Relaxed structures from a DFT study of Cu at the coincidence interface of Ir(111) with Ta-terminated WC-type TaN(0001)

They can include metastable forms and reference structures, such as a clean host or a free molecule. Learned potentials proposed many of the starting structures, and made any amorphous part.

A periodic cell (CuIr95N39Ta52), relaxed in r2SCAN with the first 42 atoms held:
187
Lattice="10.8748 0 0 -5.4374 9.4178 0 -5.4374 3.1393 24.319" pbc="T T T"
N 0.795 2.905 20.418
N 3.692 3.577 20.423
N -1.303 5.081 20.423
N 1.629 5.771 20.401
N -6.347 6.482 20.418
N -0.437 7.926 20.418
N 2.497 8.655 20.423
N -4.267 4.31 20.462
N -3.405 7.219 20.454
N -5.475 9.406 20.454
N -2.546 10.105 20.454
N 0.405 10.814 20.462
N -7.564 11.607 20.462
Ta 5.283 3.018 21.908
Ta -2.583 3.983 21.908
Ta 0.355 4.648 21.879
Ta 3.238 5.229 21.879
Ta -4.751 5.972 21.906
Ta -1.693 6.804 21.905
Ta 1.294 7.435 21.879
Ta -6.691 8.131 21.905
Ta -3.809 8.91 21.89
Ta -0.793 9.563 21.906
Ta -8.689 10.312 21.908
Ta -5.882 11.196 21.906
Ta -3.043 11.796 21.905
Ir 1.629 5.771 24.042
Ir 0.355 3.316 24.122
Ir 3.125 3.526 24.098
Ir -1.063 5.597 24.098
Ir -6.483 5.896 24.122
Ir -5.123 8.137 24.125
Ir 0.139 8.101 24.122
Ir -8.05 8.189 24.098
Ir -2.482 8.158 24.125
Ir -3.821 10.435 24.125
Ir -3.694 5.772 24.177
Ir -6.584 10.38 24.177
Ir -1.148 10.579 24.177
Ir -2.432 3.304 24.312
Ir -5.079 3.487 24.312
Ir -9.352 10.521 24.312
Ir 3.031 1.807 2.131
Ir 5.735 1.826 2.1
Ir 0.288 1.897 2.137
Ir 8.433 1.88 2.094
Ir -1.12 4.216 2.11
Ir 1.659 4.196 2.096
Ir 4.35 4.168 2.101
Ir 7.038 4.19 2.097
Ir -2.504 6.544 2.131
Ir 0.259 6.544 2.098
Ir 5.657 6.543 2.138
Ir 2.982 6.576 2.089
Ir -1.051 8.871 2.138
Ir 1.66 8.928 2.099
Ir 4.366 8.963 2.131
Ir -3.806 8.912 2.202
Ir -1.082 1.082 4.33
Ir 4.368 1.051 4.335
Ir 7.08 1.059 4.315
Ir -2.447 3.43 4.315
Ir 0.278 3.44 4.32
Ir 2.988 3.418 4.33
Ir 5.698 3.405 4.317
Ir -3.827 5.764 4.332
Ir -1.082 5.776 4.323
Ir 1.633 5.77 4.307
Ir 4.33 5.761 4.324
Ir 0.29 8.112 4.327
Ir 2.993 8.122 4.324
Ir 1.636 1.075 4.36
Ir -5.176 8.122 4.357
Ir -2.437 8.121 4.36
Ir -1.09 2.631 6.529
Ir 4.341 2.645 6.544
Ir 7.076 2.636 6.508
Ir -2.42 4.992 6.526
Ir 5.715 4.979 6.536
Ir -5.17 9.688 6.549
Ir 0.277 9.697 6.532
Ir 2.98 9.673 6.528
Ir 1.625 2.648 6.556
Ir 0.284 4.99 6.565
Ir 2.988 4.988 6.566
Ir -3.794 7.338 6.551
Ir -1.064 7.348 6.553
Ir 1.628 7.333 6.562
Ir 4.346 7.32 6.555
Ir -2.436 9.711 6.558
Ir 8.432 1.799 8.689
Cu 5.662 1.891 8.662
Ir -1.06 4.165 8.75
Ir 7.122 4.23 8.7
Ir -2.416 6.576 8.749
Ir 1.606 8.885 8.746
Ir 0.251 1.809 8.768
Ir 2.938 1.85 8.75
Ir 1.65 4.195 8.794
Ir 4.355 4.252 8.755
Ir 0.263 6.55 8.793
Ir 2.992 6.563 8.797
Ir 5.756 6.553 8.775
Ir -3.803 8.912 8.758
Ir -1.109 8.943 8.771
Ir 4.351 8.878 8.75
Ir 5.767 3.466 10.848
Ir 1.491 10.534 10.825
Ir -2.434 3.321 10.873
Ir -3.697 5.746 11.018
Ir 0.191 8.119 11.045
Ir -6.612 10.397 11.007
Ir -1.103 10.604 10.998
Ir 0.338 3.361 11.056
Ir 3.095 3.53 11.09
Ir -1.043 5.64 11.08
Ir 4.362 5.883 11.079
Ir -5.127 8.107 11.055
Ir -2.445 8.171 11.07
Ir 2.844 8.164 11.095
Ir -3.854 10.463 11.068
Ir 1.63 5.776 11.181
Ta 2.176 10.306 13.243
Ta -0.453 1.771 13.285
Ta 2.399 2.375 13.291
Ta 5.29 3.025 13.273
Ta -2.58 3.973 13.281
Ta 0.344 4.648 13.323
Ta 3.236 5.223 13.325
Ta -4.743 5.981 13.289
Ta -1.708 6.799 13.292
Ta 1.285 7.445 13.322
Ta 4.183 8.136 13.291
Ta -3.815 8.913 13.286
Ta -0.821 9.576 13.281
N -2.129 2.177 14.724
N -4.267 4.316 14.73
N -3.41 7.22 14.736
N -5.479 9.407 14.735
N -2.552 10.106 14.735
N 0.388 10.813 14.726
N 0.792 2.902 14.776
N 3.694 3.577 14.772
N -1.308 5.079 14.775
N 1.624 5.773 14.796
N 4.525 6.485 14.779
N -0.444 7.93 14.773
N 2.49 8.663 14.765
Ta 2.053 10.365 16.147
Ta 2.464 2.384 16.164
Ta 5.389 3.103 16.154
Ta -2.567 3.845 16.155
Ta 0.366 4.57 16.176
Ta 3.296 5.283 16.177
Ta -4.661 6.008 16.162
Ta -1.728 6.739 16.164
Ta 1.214 7.464 16.174
Ta -6.736 8.192 16.163
Ta -3.813 8.911 16.155
Ta -0.874 9.627 16.159
Ta -5.902 11.096 16.159
N 0.79 2.873 17.597
N 3.722 3.583 17.596
N -4.238 4.317 17.596
N -1.317 5.051 17.597
N 1.626 5.772 17.598
N -6.32 6.497 17.597
N -3.401 7.219 17.596
N -0.466 7.945 17.596
N 2.473 8.681 17.594
N -5.481 9.401 17.595
N -2.551 10.111 17.595
N 0.38 10.837 17.593
N -7.577 11.575 17.593
Ta 5.391 3.102 19.035
Ta -2.566 3.847 19.035
Ta 0.368 4.57 19.021
Ta 3.297 5.281 19.021
Ta -4.659 6.008 19.032
Ta -1.727 6.739 19.029
Ta 1.217 7.463 19.02
Ta -6.732 8.192 19.029
Ta -3.81 8.911 19.032
Ta -0.872 9.627 19.031
Ta -8.818 10.364 19.033
Ta -5.9 11.097 19.031
Ta -2.971 11.8 19.029

A periodic cell (CuIr95N39Ta52), relaxed in r2SCAN with the first 42 atoms held:
187
Lattice="10.8748 0 0 -5.4374 9.4178 0 -5.4374 3.1393 24.319" pbc="T T T"
N 0.795 2.905 20.418
N 3.692 3.577 20.423
N -1.303 5.081 20.423
N 1.629 5.771 20.401
N -6.347 6.482 20.418
N -0.437 7.926 20.418
N 2.497 8.655 20.423
N -4.267 4.31 20.462
N -3.405 7.219 20.454
N -5.475 9.406 20.454
N -2.546 10.105 20.454
N 0.405 10.814 20.462
N -7.564 11.607 20.462
Ta 5.283 3.018 21.908
Ta -2.583 3.983 21.908
Ta 0.355 4.648 21.879
Ta 3.238 5.229 21.879
Ta -4.751 5.972 21.906
Ta -1.693 6.804 21.905
Ta 1.294 7.435 21.879
Ta -6.691 8.131 21.905
Ta -3.809 8.91 21.89
Ta -0.793 9.563 21.906
Ta -8.689 10.312 21.908
Ta -5.882 11.196 21.906
Ta -3.043 11.796 21.905
Ir 1.629 5.771 24.042
Ir 0.355 3.316 24.122
Ir 3.125 3.526 24.098
Ir -1.063 5.597 24.098
Ir -6.483 5.896 24.122
Ir -5.123 8.137 24.125
Ir 0.139 8.101 24.122
Ir -8.05 8.189 24.098
Ir -2.482 8.158 24.125
Ir -3.821 10.435 24.125
Ir -3.694 5.772 24.177
Ir -6.584 10.38 24.177
Ir -1.148 10.579 24.177
Ir -2.432 3.304 24.312
Ir -5.079 3.487 24.312
Ir -9.352 10.521 24.312
Ir 3.025 1.803 2.132
Ir 5.731 1.823 2.093
Ir 0.283 1.897 2.136
Ir 8.429 1.875 2.096
Ir -1.115 4.211 2.112
Ir 1.648 4.199 2.087
Ir 4.345 4.166 2.099
Ir 7.032 4.186 2.105
Ir -2.505 6.548 2.141
Ir 0.256 6.536 2.09
Ir 5.649 6.543 2.137
Ir 2.976 6.574 2.089
Ir -1.054 8.867 2.134
Ir 1.655 8.925 2.101
Ir 4.361 8.962 2.131
Ir -3.812 8.909 2.201
Ir 4.355 1.044 4.327
Ir -1.089 1.077 4.333
Ir 7.072 1.052 4.315
Ir -2.455 3.423 4.316
Ir 0.268 3.435 4.327
Ir 2.979 3.41 4.324
Ir 5.691 3.405 4.314
Ir -3.834 5.759 4.327
Ir -1.089 5.769 4.325
Ir 1.625 5.765 4.311
Ir 4.319 5.758 4.322
Ir 0.283 8.107 4.322
Ir 2.985 8.117 4.325
Ir 1.628 1.071 4.359
Ir -5.184 8.118 4.359
Ir -2.444 8.11 4.354
Ir -1.094 2.622 6.535
Ir 4.326 2.641 6.522
Ir 7.056 2.628 6.508
Ir -2.429 4.989 6.531
Ir 5.707 4.98 6.525
Ir -3.8 7.335 6.545
Ir -2.456 9.698 6.543
Ir 0.248 9.696 6.535
Ir 2.974 9.665 6.527
Ir 1.618 2.636 6.562
Ir 0.273 4.977 6.567
Ir 2.973 4.977 6.567
Ir -1.082 7.341 6.553
Ir 1.618 7.325 6.565
Ir 4.335 7.315 6.554
Ir -5.171 9.688 6.556
Ir 8.398 1.79 8.704
Ir 5.666 1.877 8.691
Ir 4.36 4.244 8.745
Ir 7.101 4.207 8.697
Ir -2.435 6.574 8.745
Ir 4.341 8.874 8.75
Ir 0.22 1.796 8.765
Cu 2.93 1.878 8.758
Ir -1.065 4.156 8.754
Ir 1.631 4.202 8.8
Ir 0.248 6.543 8.798
Ir 2.976 6.56 8.795
Ir 5.743 6.556 8.766
Ir -3.825 8.903 8.753
Ir -1.128 8.946 8.767
Ir 1.571 8.901 8.756
Ir -2.438 3.309 10.878
Ir 5.749 3.479 10.861
Ir 1.492 10.483 10.894
Ir -3.704 5.729 11.005
Ir -2.463 8.176 11.045
Ir -6.637 10.381 11.018
Ir -1.194 10.607 10.997
Ir 0.337 3.344 11.051
Ir 3.081 3.542 11.101
Ir -1.052 5.618 11.086
Ir 4.359 5.861 11.056
Ir -5.143 8.095 11.061
Ir 0.16 8.082 11.075
Ir 2.83 8.141 11.075
Ir -3.868 10.441 11.074
Ir 1.617 5.769 11.185
Ta -0.437 1.77 13.283
Ta 2.413 2.368 13.291
Ta 5.3 3.027 13.283
Ta -2.576 3.985 13.283
Ta 0.347 4.649 13.322
Ta 3.241 5.223 13.321
Ta -4.739 5.984 13.287
Ta -1.693 6.815 13.286
Ta 1.302 7.448 13.325
Ta 4.184 8.14 13.289
Ta -3.814 8.917 13.282
Ta -0.771 9.587 13.264
Ta 2.185 10.329 13.288
N -2.116 2.192 14.736
N -4.259 4.324 14.735
N -3.401 7.226 14.733
N -5.471 9.41 14.733
N -2.541 10.107 14.731
N 0.408 10.819 14.738
N 0.801 2.904 14.776
N 3.701 3.578 14.771
N -1.3 5.086 14.772
N 1.631 5.774 14.795
N 4.532 6.487 14.776
N -0.436 7.937 14.771
N 2.5 8.664 14.775
Ta 2.472 2.385 16.162
Ta 5.396 3.107 16.158
Ta -2.559 3.851 16.158
Ta 0.373 4.573 16.175
Ta 3.301 5.285 16.175
Ta -4.654 6.012 16.161
Ta -1.721 6.744 16.161
Ta 1.22 7.466 16.175
Ta -6.729 8.195 16.164
Ta -3.805 8.913 16.152
Ta -0.868 9.63 16.156
Ta 2.062 10.369 16.16
Ta -5.894 11.1 16.16
N 0.795 2.874 17.597
N 3.727 3.585 17.597
N -4.233 4.32 17.597
N -1.311 5.054 17.597
N 1.631 5.774 17.598
N -6.316 6.499 17.597
N -3.396 7.222 17.595
N -0.462 7.947 17.596
N 2.478 8.682 17.598
N -5.476 9.403 17.595
N -2.546 10.112 17.593
N 0.384 10.84 17.597
N -7.57 11.579 17.597
Ta 5.393 3.104 19.036
Ta -2.563 3.849 19.036
Ta 0.37 4.571 19.021
Ta 3.299 5.282 19.021
Ta -4.656 6.009 19.032
Ta -1.724 6.741 19.029
Ta 1.219 7.464 19.021
Ta -6.73 8.193 19.03
Ta -3.808 8.912 19.031
Ta -0.87 9.628 19.031
Ta -8.815 10.366 19.037
Ta -5.897 11.098 19.032
Ta -2.969 11.801 19.029

A periodic cell (CuIr95N39Ta52), relaxed in r2SCAN with the first 42 atoms held:
187
Lattice="10.8748 0 0 -5.4374 9.4178 0 -5.4374 3.1393 24.319" pbc="T T T"
N 0.795 2.905 20.418
N 3.692 3.577 20.423
N -1.303 5.081 20.423
N 1.629 5.771 20.401
N -6.347 6.482 20.418
N -0.437 7.926 20.418
N 2.497 8.655 20.423
N -4.267 4.31 20.462
N -3.405 7.219 20.454
N -5.475 9.406 20.454
N -2.546 10.105 20.454
N 0.405 10.814 20.462
N -7.564 11.607 20.462
Ta 5.283 3.018 21.908
Ta -2.583 3.983 21.908
Ta 0.355 4.648 21.879
Ta 3.238 5.229 21.879
Ta -4.751 5.972 21.906
Ta -1.693 6.804 21.905
Ta 1.294 7.435 21.879
Ta -6.691 8.131 21.905
Ta -3.809 8.91 21.89
Ta -0.793 9.563 21.906
Ta -8.689 10.312 21.908
Ta -5.882 11.196 21.906
Ta -3.043 11.796 21.905
Ir 1.629 5.771 24.042
Ir 0.355 3.316 24.122
Ir 3.125 3.526 24.098
Ir -1.063 5.597 24.098
Ir -6.483 5.896 24.122
Ir -5.123 8.137 24.125
Ir 0.139 8.101 24.122
Ir -8.05 8.189 24.098
Ir -2.482 8.158 24.125
Ir -3.821 10.435 24.125
Ir -3.694 5.772 24.177
Ir -6.584 10.38 24.177
Ir -1.148 10.579 24.177
Ir -2.432 3.304 24.312
Ir -5.079 3.487 24.312
Ir -9.352 10.521 24.312
Ir 3.032 1.808 2.128
Ir 5.736 1.828 2.095
Ir 0.294 1.895 2.146
Ir 8.432 1.879 2.105
Ir -1.115 4.222 2.111
Ir 1.656 4.202 2.088
Ir 4.351 4.17 2.101
Ir 7.038 4.192 2.096
Ir -2.501 6.543 2.129
Ir 0.26 6.54 2.087
Ir 5.657 6.545 2.138
Ir 2.982 6.577 2.088
Ir -1.049 8.872 2.138
Ir 1.662 8.929 2.098
Ir 4.367 8.964 2.13
Ir -3.805 8.911 2.201
Ir 4.367 1.047 4.329
Ir -1.08 1.082 4.331
Ir 7.084 1.06 4.315
Ir -2.446 3.434 4.315
Ir 0.279 3.443 4.322
Ir 2.99 3.419 4.326
Ir 5.699 3.41 4.314
Ir -3.824 5.769 4.332
Ir -1.081 5.778 4.327
Ir 1.634 5.774 4.309
Ir 4.332 5.765 4.322
Ir 0.292 8.114 4.32
Ir 2.995 8.122 4.323
Ir 1.635 1.079 4.357
Ir -5.172 8.123 4.358
Ir -2.432 8.122 4.358
Ir -1.084 2.629 6.533
Ir 4.333 2.643 6.535
Ir 7.073 2.631 6.505
Ir -2.415 4.999 6.527
Ir 5.719 4.991 6.532
Ir -1.062 7.35 6.549
Ir -5.161 9.693 6.548
Ir 0.273 9.702 6.528
Ir 2.987 9.676 6.525
Ir 1.623 2.644 6.552
Ir 0.284 4.991 6.561
Ir 2.988 4.996 6.564
Ir -3.78 7.347 6.557
Ir 1.626 7.34 6.564
Ir 4.349 7.325 6.553
Ir -2.438 9.707 6.554
Ir 8.414 1.801 8.697
Ir 5.679 1.896 8.698
Ir -1.051 4.176 8.747
Ir 7.124 4.221 8.699
Ir -2.412 6.571 8.744
Ir 1.599 8.903 8.747
Ir 4.36 8.883 8.745
Ir 0.264 1.809 8.768
Ir 2.97 1.87 8.751
Ir 1.65 4.202 8.795
Ir 4.366 4.244 8.755
Ir 0.274 6.543 8.79
Ir 2.99 6.573 8.796
Ir 5.768 6.566 8.778
Ir -3.801 8.912 8.752
Cu -1.097 8.954 8.776
Ir -2.411 3.331 10.875
Ir 5.785 3.512 10.881
Ir 1.528 10.502 10.866
Ir -3.681 5.759 11.016
Ir -6.606 10.4 10.998
Ir -1.116 10.63 11.034
Ir 0.343 3.371 11.052
Ir 3.092 3.546 11.101
Ir -1.033 5.665 11.059
Ir 4.372 5.875 11.06
Ir -5.123 8.114 11.065
Ir 0.181 8.122 11.052
Ir -2.425 8.213 11.087
Ir 2.848 8.158 11.082
Ir -3.833 10.475 11.05
Ir 1.635 5.783 11.185
Ta -0.453 1.771 13.283
Ta 2.388 2.37 13.292
Ta 5.273 3.018 13.284
Ta -2.596 3.963 13.286
Ta 0.339 4.647 13.322
Ta 3.235 5.225 13.326
Ta -4.75 5.965 13.287
Ta -1.708 6.784 13.291
Ta 1.288 7.444 13.312
Ta 4.182 8.136 13.289
Ta -3.808 8.896 13.279
Ta -0.802 9.561 13.286
Ta 2.176 10.316 13.278
N -2.128 2.182 14.734
N -4.273 4.312 14.738
N -3.413 7.215 14.733
N -5.479 9.405 14.731
N -2.55 10.1 14.731
N 0.387 10.808 14.734
N 0.789 2.901 14.777
N 3.688 3.577 14.775
N -1.312 5.075 14.774
N 1.622 5.772 14.794
N 4.524 6.482 14.778
N -0.45 7.923 14.775
N 2.489 8.655 14.77
Ta 2.462 2.381 16.164
Ta 5.386 3.101 16.159
Ta -2.569 3.844 16.159
Ta 0.365 4.568 16.176
Ta 3.294 5.281 16.177
Ta -4.663 6.006 16.162
Ta -1.73 6.735 16.164
Ta 1.213 7.461 16.173
Ta -6.736 8.19 16.163
Ta -3.814 8.909 16.152
Ta -0.877 9.623 16.161
Ta 2.052 10.362 16.156
Ta -5.903 11.095 16.16
N 0.789 2.871 17.597
N 3.72 3.581 17.598
N -4.239 4.316 17.598
N -1.317 5.049 17.598
N 1.625 5.771 17.598
N -6.322 6.496 17.598
N -3.403 7.218 17.595
N -0.467 7.942 17.596
N 2.473 8.678 17.596
N -5.482 9.4 17.595
N -2.553 10.109 17.595
N 0.379 10.835 17.596
N -7.577 11.575 17.596
Ta 5.389 3.102 19.037
Ta -2.566 3.846 19.037
Ta 0.367 4.569 19.021
Ta 3.297 5.28 19.021
Ta -4.66 6.008 19.032
Ta -1.727 6.738 19.029
Ta 1.216 7.462 19.02
Ta -6.732 8.191 19.029
Ta -3.811 8.91 19.032
Ta -0.873 9.626 19.032
Ta -8.818 10.363 19.036
Ta -5.9 11.096 19.032
Ta -2.972 11.8 19.029

A periodic cell (CuIr95N39Ta52), relaxed in r2SCAN with the first 42 atoms held:
187
Lattice="10.8748 0 0 -5.4374 9.4178 0 -5.4374 3.1393 24.319" pbc="T T T"
N 0.795 2.905 20.418
N 3.692 3.577 20.423
N -1.303 5.081 20.423
N 1.629 5.771 20.401
N -6.347 6.482 20.418
N -0.437 7.926 20.418
N 2.497 8.655 20.423
N -4.267 4.31 20.462
N -3.405 7.219 20.454
N -5.475 9.406 20.454
N -2.546 10.105 20.454
N 0.405 10.814 20.462
N -7.564 11.607 20.462
Ta 5.283 3.018 21.908
Ta -2.583 3.983 21.908
Ta 0.355 4.648 21.879
Ta 3.238 5.229 21.879
Ta -4.751 5.972 21.906
Ta -1.693 6.804 21.905
Ta 1.294 7.435 21.879
Ta -6.691 8.131 21.905
Ta -3.809 8.91 21.89
Ta -0.793 9.563 21.906
Ta -8.689 10.312 21.908
Ta -5.882 11.196 21.906
Ta -3.043 11.796 21.905
Ir 1.629 5.771 24.042
Ir 0.355 3.316 24.122
Ir 3.125 3.526 24.098
Ir -1.063 5.597 24.098
Ir -6.483 5.896 24.122
Ir -5.123 8.137 24.125
Ir 0.139 8.101 24.122
Ir -8.05 8.189 24.098
Ir -2.482 8.158 24.125
Ir -3.821 10.435 24.125
Ir -3.694 5.772 24.177
Ir -6.584 10.38 24.177
Ir -1.148 10.579 24.177
Ir -2.432 3.304 24.312
Ir -5.079 3.487 24.312
Ir -9.352 10.521 24.312
Ir 3.027 1.806 2.129
Ir 5.728 1.824 2.106
Ir 0.286 1.902 2.134
Ir 8.435 1.877 2.106
Ir -1.117 4.22 2.101
Ir 1.651 4.201 2.088
Ir 4.345 4.169 2.1
Ir 7.037 4.195 2.107
Ir -2.503 6.543 2.129
Ir 0.258 6.539 2.089
Ir 5.652 6.543 2.135
Ir 2.979 6.575 2.088
Ir -1.051 8.87 2.134
Ir 1.658 8.926 2.1
Ir 4.364 8.964 2.129
Ir -3.808 8.911 2.202
Ir 4.363 1.049 4.33
Ir -1.085 1.084 4.33
Ir 7.078 1.056 4.313
Ir -2.45 3.431 4.312
Ir 0.274 3.44 4.323
Ir 2.982 3.418 4.325
Ir 5.695 3.41 4.312
Ir -3.828 5.765 4.33
Ir -1.086 5.778 4.325
Ir 1.629 5.772 4.309
Ir 4.325 5.765 4.322
Ir 0.287 8.111 4.323
Ir 2.991 8.12 4.325
Ir 1.629 1.072 4.356
Ir -5.176 8.122 4.357
Ir -2.442 8.121 4.356
Ir -1.092 2.624 6.53
Ir 4.33 2.646 6.525
Ir 7.067 2.633 6.51
Ir -2.429 4.996 6.526
Ir 5.716 4.991 6.53
Ir -3.799 7.34 6.545
Ir -5.174 9.69 6.545
Ir -2.452 9.706 6.546
Ir 0.262 9.703 6.529
Ir 2.986 9.675 6.525
Ir 1.616 2.639 6.558
Ir 0.278 4.99 6.563
Ir 2.982 4.994 6.562
Ir 1.627 7.334 6.562
Ir 4.351 7.328 6.558
Ir -1.079 7.351 6.558
Ir 8.417 1.797 8.698
Ir 2.957 1.859 8.745
Ir 5.667 1.882 8.698
Ir -1.065 4.175 8.749
Ir 4.359 4.239 8.749
Ir 7.115 4.221 8.697
Ir -2.424 6.579 8.745
Ir 1.592 8.903 8.749
Ir 4.355 8.879 8.745
Ir 0.251 1.819 8.765
Ir 1.638 4.195 8.797
Ir 0.259 6.554 8.797
Ir 2.991 6.568 8.798
Ir 5.741 6.557 8.765
Cu -3.808 8.911 8.761
Ir -1.106 8.943 8.767
Ir -2.416 3.324 10.874
Ir 5.771 3.495 10.875
Ir 1.53 10.498 10.875
Ir -3.696 5.75 10.997
Ir -6.603 10.395 10.995
Ir -1.128 10.589 10.995
Ir 0.343 3.357 11.071
Ir 3.084 3.529 11.083
Ir -1.042 5.634 11.084
Ir 4.365 5.867 11.073
Ir -5.144 8.122 11.057
Ir 0.18 8.094 11.074
Ir -2.456 8.15 11.056
Ir 2.844 8.154 11.084
Ir -3.826 10.464 11.057
Ir 1.63 5.772 11.179
Ta -0.455 1.772 13.286
Ta 2.384 2.37 13.282
Ta 5.295 3.019 13.284
Ta -2.588 3.974 13.284
Ta 0.343 4.653 13.326
Ta 3.241 5.218 13.326
Ta -4.741 5.968 13.286
Ta -1.694 6.82 13.282
Ta 1.302 7.444 13.326
Ta 4.198 8.126 13.282
Ta -3.808 8.912 13.276
Ta -0.794 9.577 13.287
Ta 2.181 10.322 13.285
N -2.122 2.186 14.739
N -4.266 4.315 14.738
N -3.404 7.223 14.732
N -5.473 9.403 14.732
N -2.55 10.105 14.732
N 0.4 10.812 14.739
N 0.793 2.903 14.776
N 3.694 3.574 14.773
N -1.307 5.081 14.773
N 1.629 5.771 14.797
N 4.53 6.48 14.776
N -0.437 7.929 14.776
N 2.499 8.659 14.773
Ta 2.467 2.383 16.162
Ta 5.391 3.103 16.159
Ta -2.564 3.847 16.159
Ta 0.369 4.57 16.176
Ta 3.299 5.28 16.177
Ta -4.657 6.008 16.161
Ta -1.725 6.74 16.162
Ta 1.218 7.463 16.177
Ta -6.731 8.191 16.162
Ta -3.809 8.91 16.151
Ta -0.871 9.627 16.161
Ta 2.058 10.364 16.159
Ta -5.897 11.096 16.16
N 0.793 2.872 17.597
N 3.724 3.582 17.598
N -4.236 4.317 17.598
N -1.314 5.051 17.598
N 1.629 5.771 17.599
N -6.318 6.497 17.597
N -3.399 7.219 17.594
N -0.464 7.944 17.597
N 2.477 8.679 17.598
N -5.478 9.401 17.594
N -2.549 10.111 17.594
N 0.382 10.837 17.598
N -7.573 11.577 17.598
Ta 5.391 3.102 19.037
Ta -2.564 3.847 19.036
Ta 0.369 4.57 19.021
Ta 3.298 5.281 19.021
Ta -4.658 6.008 19.032
Ta -1.726 6.739 19.029
Ta 1.218 7.462 19.021
Ta -6.731 8.192 19.029
Ta -3.809 8.91 19.031
Ta -0.871 9.626 19.032
Ta -8.816 10.364 19.036
Ta -5.898 11.097 19.032
Ta -2.97 11.8 19.029
